Relaxed structures: Sr2AlTaO6

In Sr2AlTaO6, every Sr atom was replaced by Ca or Pb. Each began in the structure of Sr2AlTaO6, and the atoms and the lattice relaxed within its symmetry.

Sr2AlTaO6 (Fm-3m), relaxed in WC (GPAW):
{"group": "Fm-3m", "cell": {"a": 7.785}, "sites": [["Al", "4a", 0, 0, 0], ["O", "24e", 0, 0, 0.2456], ["Sr", "8c", 0.25, 0.25, 0.25], ["Ta", "4b", 0, 0, 0.5]]}

Ca2AlTaO6 (Fm-3m), unstable to distortion according to a learned potential, relaxed in HSE06 (VASP):
{"group": "Fm-3m", "cell": {"a": 7.671}, "sites": [["Al", "4a", 0, 0, 0], ["Ca", "8c", 0.25, 0.25, 0.25], ["O", "24e", 0, 0, 0.2447], ["Ta", "4b", 0, 0, 0.5]]}

Ca2AlTaO6 (Fm-3m), unstable to distortion according to a learned potential, relaxed in PBEsol (VASP):
{"group": "Fm-3m", "cell": {"a": 7.668}, "sites": [["Al", "4a", 0, 0, 0], ["Ca", "8c", 0.25, 0.25, 0.25], ["O", "24e", 0, 0, 0.2441], ["Ta", "4b", 0, 0, 0.5]]}

Ca2AlTaO6 (Fm-3m), unstable to distortion according to a learned potential, relaxed in WC (GPAW):
{"group": "Fm-3m", "cell": {"a": 7.678}, "sites": [["Al", "4a", 0, 0, 0], ["Ca", "8c", 0.25, 0.25, 0.25], ["O", "24e", 0, 0, 0.2444], ["Ta", "4b", 0, 0, 0.5]]}

Pb2AlTaO6 (Fm-3m), relaxed in HSE06 (VASP):
{"group": "Fm-3m", "cell": {"a": 7.838}, "sites": [["Al", "4a", 0, 0, 0], ["O", "24e", 0, 0, 0.2464], ["Pb", "8c", 0.25, 0.25, 0.25], ["Ta", "4b", 0, 0, 0.5]]}

Pb2AlTaO6 (Fm-3m), relaxed in WC (GPAW):
{"group": "Fm-3m", "cell": {"a": 7.837}, "sites": [["Al", "4a", 0, 0, 0], ["O", "24e", 0, 0, 0.2459], ["Pb", "8c", 0.25, 0.25, 0.25], ["Ta", "4b", 0, 0, 0.5]]}

Ca2AlTaO6 (Fm-3m), held on the lattice of Sr2AlTaO6, relaxed in HSE06 (VASP):
{"group": "Fm-3m", "cell": {"a": 7.784}, "sites": [["Al", "4a", 0, 0, 0], ["Ca", "8c", 0.25, 0.25, 0.25], ["O", "24e", 0, 0, 0.2458], ["Ta", "4b", 0, 0, 0.5]]}

Ca2AlTaO6 (Fm-3m), held on the lattice of Sr2AlTaO6, relaxed in PBEsol (VASP):
{"group": "Fm-3m", "cell": {"a": 7.778}, "sites": [["Al", "4a", 0, 0, 0], ["Ca", "8c", 0.25, 0.25, 0.25], ["O", "24e", 0, 0, 0.2452], ["Ta", "4b", 0, 0, 0.5]]}

Ca2AlTaO6 (Fm-3m), held on the lattice of Sr2AlTaO6, relaxed in r2SCAN (VASP):
{"group": "Fm-3m", "cell": {"a": 7.794}, "sites": [["Al", "4a", 0, 0, 0], ["Ca", "8c", 0.25, 0.25, 0.25], ["O", "24e", 0, 0, 0.2452], ["Ta", "4b", 0, 0, 0.5]]}

Ca2AlTaO6 (Fm-3m), held on the lattice of Sr2AlTaO6, relaxed in WC (GPAW):
{"group": "Fm-3m", "cell": {"a": 7.785}, "sites": [["Al", "4a", 0, 0, 0], ["Ca", "8c", 0.25, 0.25, 0.25], ["O", "24e", 0, 0, 0.2454], ["Ta", "4b", 0, 0, 0.5]]}
